Relaxed structures from a DFT study of these cases:
- bis(ethylbenzene)molybdenum adsorbed on a full inhibitor layer of bis(dimethylamino)dimethylsilane (bound by SiMe2(NMe2)2 → SiC4H12N* + C2H6N*; 1.1 per nm²) on bare TiN(100)
- the reaction Mo(PhEt)2 → C16H19Mo* + H* (by C-H scission, on the surface's metal atoms; Mo(PhEt)2 = bis(ethylbenzene)molybdenum) at a full inhibitor layer of bis(dimethylamino)dimethylsilane (bound by SiMe2(NMe2)2 → SiC4H12N* + C2H6N*; 1.1 per nm²) on bare TiN(100)
- the reaction [C2H6N]* + Mo(PhEt)2 → [C2H6N]Mo(PhEt)* + PhEt (Mo(PhEt)2 = bis(ethylbenzene)molybdenum) at a full inhibitor layer of bis(dimethylamino)dimethylsilane (bound by SiMe2(NMe2)2 → SiC4H12N* + C2H6N*; 1.1 per nm²) on bare TiN(100)
- the reaction Mo(PhEt)2 → Mo(PhEt)* + PhEt* (Mo(PhEt)2 = bis(ethylbenzene)molybdenum) at a full inhibitor layer of bis(dimethylamino)dimethylsilane (bound by SiMe2(NMe2)2 → SiC4H12N* + C2H6N*; 1.1 per nm²) on bare TiN(100)
- bis(ethylbenzene)molybdenum adsorbed on a full inhibitor layer of bis(dimethylamino)dimethylsilane (bound by SiMe2(NMe2)2 → SiC4H12N* + C2H6N*; 1.1 per nm²), less one molecule per cell, on bare TiN(100)
- the reaction Mo(PhEt)2 → Mo(PhEt)* + PhEt* (Mo(PhEt)2 = bis(ethylbenzene)molybdenum) at a full inhibitor layer of bis(dimethylamino)dimethylsilane (bound by SiMe2(NMe2)2 → SiC4H12N* + C2H6N*; 1.1 per nm²), less one molecule per cell, on bare TiN(100)
- the reaction Mo(PhEt)2 → C16H19Mo* + H* (by C-H scission, on the surface's metal atoms; Mo(PhEt)2 = bis(ethylbenzene)molybdenum) at a full inhibitor layer of bis(dimethylamino)dimethylsilane (bound by SiMe2(NMe2)2 → SiC4H12N* + C2H6N*; 1.1 per nm²), less one molecule per cell, on bare TiN(100)
- the reaction [C2H6N]* + Mo(PhEt)2 → [C2H6N]Mo(PhEt)* + PhEt (Mo(PhEt)2 = bis(ethylbenzene)molybdenum) at a full inhibitor layer of bis(dimethylamino)dimethylsilane (bound by SiMe2(NMe2)2 → SiC4H12N* + C2H6N*; 1.1 per nm²), less one molecule per cell, on bare TiN(100)

They can include metastable forms and reference structures, such as a clean host or a free molecule. Learned potentials proposed many of the starting structures, and made any amorphous part.

A slab (C14H28MoN82SiTi80), relaxed in r2SCAN+rVV10 with the first 80 atoms held:
206
Lattice="13.3585 0 0 0 13.3585 0 0 0 27.5" pbc="T T F"
N 0 0 6
N 6.679 0 6
Ti 4.676 0.668 6
Ti 11.355 0.668 6
N 2.672 1.336 6
N 9.351 1.336 6
Ti 0.668 2.004 6
Ti 7.347 2.004 6
N 5.343 2.672 6
N 12.023 2.672 6
Ti 3.34 3.34 6
Ti 10.019 3.34 6
N 1.336 4.008 6
N 8.015 4.008 6
Ti 6.011 4.676 6
Ti 12.691 4.676 6
N 4.008 5.343 6
N 10.687 5.343 6
Ti 2.004 6.011 6
Ti 8.683 6.011 6
N 0 6.679 6
N 6.679 6.679 6
Ti 4.676 7.347 6
Ti 11.355 7.347 6
N 2.672 8.015 6
N 9.351 8.015 6
Ti 0.668 8.683 6
Ti 7.347 8.683 6
N 5.343 9.351 6
N 12.023 9.351 6
Ti 3.34 10.019 6
Ti 10.019 10.019 6
N 1.336 10.687 6
N 8.015 10.687 6
Ti 6.011 11.355 6
Ti 12.691 11.355 6
N 4.008 12.023 6
N 10.687 12.023 6
Ti 2.004 12.691 6
Ti 8.683 12.691 6
Ti 0 0 8.112
Ti 6.679 0 8.112
N 4.676 0.668 8.112
N 11.355 0.668 8.112
Ti 2.672 1.336 8.112
Ti 9.351 1.336 8.112
N 0.668 2.004 8.112
N 7.347 2.004 8.112
Ti 5.343 2.672 8.112
Ti 12.023 2.672 8.112
N 3.34 3.34 8.112
N 10.019 3.34 8.112
Ti 1.336 4.008 8.112
Ti 8.015 4.008 8.112
N 6.011 4.676 8.112
N 12.691 4.676 8.112
Ti 4.008 5.343 8.112
Ti 10.687 5.343 8.112
N 2.004 6.011 8.112
N 8.683 6.011 8.112
Ti 0 6.679 8.112
Ti 6.679 6.679 8.112
N 4.676 7.347 8.112
N 11.355 7.347 8.112
Ti 2.672 8.015 8.112
Ti 9.351 8.015 8.112
N 0.668 8.683 8.112
N 7.347 8.683 8.112
Ti 5.343 9.351 8.112
Ti 12.023 9.351 8.112
N 3.34 10.019 8.112
N 10.019 10.019 8.112
Ti 1.336 10.687 8.112
Ti 8.015 10.687 8.112
N 6.011 11.355 8.112
N 12.691 11.355 8.112
Ti 4.008 12.023 8.112
Ti 10.687 12.023 8.112
N 2.004 12.691 8.112
N 8.683 12.691 8.112
Ti 4.692 0.67 10.181
Ti 11.355 0.666 10.212
N 9.351 1.337 10.234
Ti 0.672 1.998 10.226
Ti 7.333 1.992 10.237
N 5.343 2.669 10.218
N 12.023 2.668 10.236
Ti 3.346 3.323 10.221
Ti 10.021 3.338 10.212
N 1.334 4.004 10.236
N 8.019 4.01 10.226
Ti 6.009 4.671 10.215
Ti 12.682 4.67 10.209
N 4.004 5.348 10.221
N 10.686 5.343 10.233
Ti 1.997 6.01 10.205
Ti 8.692 6.019 10.213
N 6.679 6.683 10.222
N 13.355 6.677 10.229
Ti 11.358 7.345 10.212
Ti 4.668 7.375 10.202
N 9.344 8.02 10.237
Ti 0.671 8.691 10.207
Ti 7.322 8.697 10.208
N 12.02 9.353 10.231
Ti 10.015 10.02 10.218
N 8.012 10.691 10.241
Ti 12.695 11.356 10.214
N 10.682 12.024 10.24
Ti 2.018 12.683 10.242
Ti 8.658 12.701 10.247
N 0.002 13.355 10.242
N 6.671 0 10.272
N 2.679 1.329 10.252
N 2.667 8.02 10.251
N 5.344 9.359 10.264
Ti 3.367 10.016 10.303
N 1.348 10.685 10.271
Ti 6.001 11.36 10.261
N 4.013 12.026 10.302
Ti 2.585 1.361 12.249
Ti 9.372 1.358 12.227
Ti 12.033 2.671 12.232
Ti 5.366 2.798 12.231
Ti 1.333 4.022 12.224
Ti 8.042 4.022 12.206
Ti 3.986 5.346 12.196
Ti 10.682 5.342 12.226
Ti 6.687 6.661 12.209
Ti 13.336 6.664 12.213
Ti 9.358 8.009 12.221
Ti 12.008 9.35 12.215
Ti 8.019 10.671 12.233
Ti 10.675 12.029 12.232
Ti 13.349 13.345 12.234
N 7.355 2.029 12.35
N 4.672 7.304 12.274
Ti 2.633 7.954 12.297
N 0.631 8.668 12.305
N 7.374 8.67 12.318
Ti 1.309 10.688 12.303
Ti 4.006 11.996 12.335
N 11.359 0.67 12.387
N 0.663 2.004 12.402
N 3.327 3.35 12.373
N 10.026 3.344 12.387
N 6.015 4.703 12.357
N 12.684 4.674 12.385
N 1.988 6.006 12.395
N 8.691 6.016 12.386
N 11.353 7.344 12.383
N 3.339 10.005 12.374
N 10.016 10.01 12.388
N 12.681 11.348 12.386
N 6.03 11.367 12.398
N 1.998 12.702 12.408
N 8.704 12.694 12.422
Ti 6.799 13.347 12.361
Ti 5.324 9.297 12.481
N 4.654 0.722 12.812
H 5.719 3.687 14.378
Si 5.022 1.121 14.458
N 5.479 8.847 14.524
Mo 3.391 9.631 14.464
H 6.566 7.028 14.645
H 0.321 10.373 14.584
H 6.72 10.524 14.639
H 7.743 2.233 14.674
H 4.78 6.858 14.655
H 0.88 7.92 14.672
N 6.637 0.432 14.798
C 5.127 2.953 14.934
H 4.116 3.353 15.037
C 5.606 7.476 14.991
H 8.682 0.795 15.12
H 7.503 9.002 15.078
C 6.569 9.58 15.15
C 1.205 10.021 15.111
C 7.721 1.312 15.249
C 1.525 8.639 15.163
H 2.602 6.146 15.285
H 2.787 0.94 15.445
H 5.772 11.985 15.459
H 1.863 12.008 15.634
H 3.661 12.772 15.575
C 3.762 0.492 15.664
C 2.079 10.954 15.72
H 7.529 12.107 15.691
C 6.585 12.658 15.724
H 5.58 2.915 15.932
C 2.577 8.151 16.008
H 5.658 7.434 16.089
C 2.676 6.671 16.247
H 6.378 9.781 16.215
H 7.619 1.555 16.315
C 3.145 10.488 16.559
H 4.023 0.747 16.695
H 3.651 6.424 16.673
C 3.333 9.101 16.734
H 0.583 6.382 16.759
H 6.432 12.997 16.759
H 3.782 11.192 17.076
C 1.569 6.17 17.178
H 1.646 5.092 17.332
H 4.166 8.755 17.337
H 1.629 6.661 18.152
